Relaxed crystal structures

CrSe2 (P-3m1), no spin, relaxed in r2SCAN+rVV10:
{"group": "P-3m1", "cell": {"a": 3.226, "c": 6.327}, "sites": [["Cr", "1a", 0, 0, 0], ["Se", "2d", "1/3", "2/3", 0.2448]]}
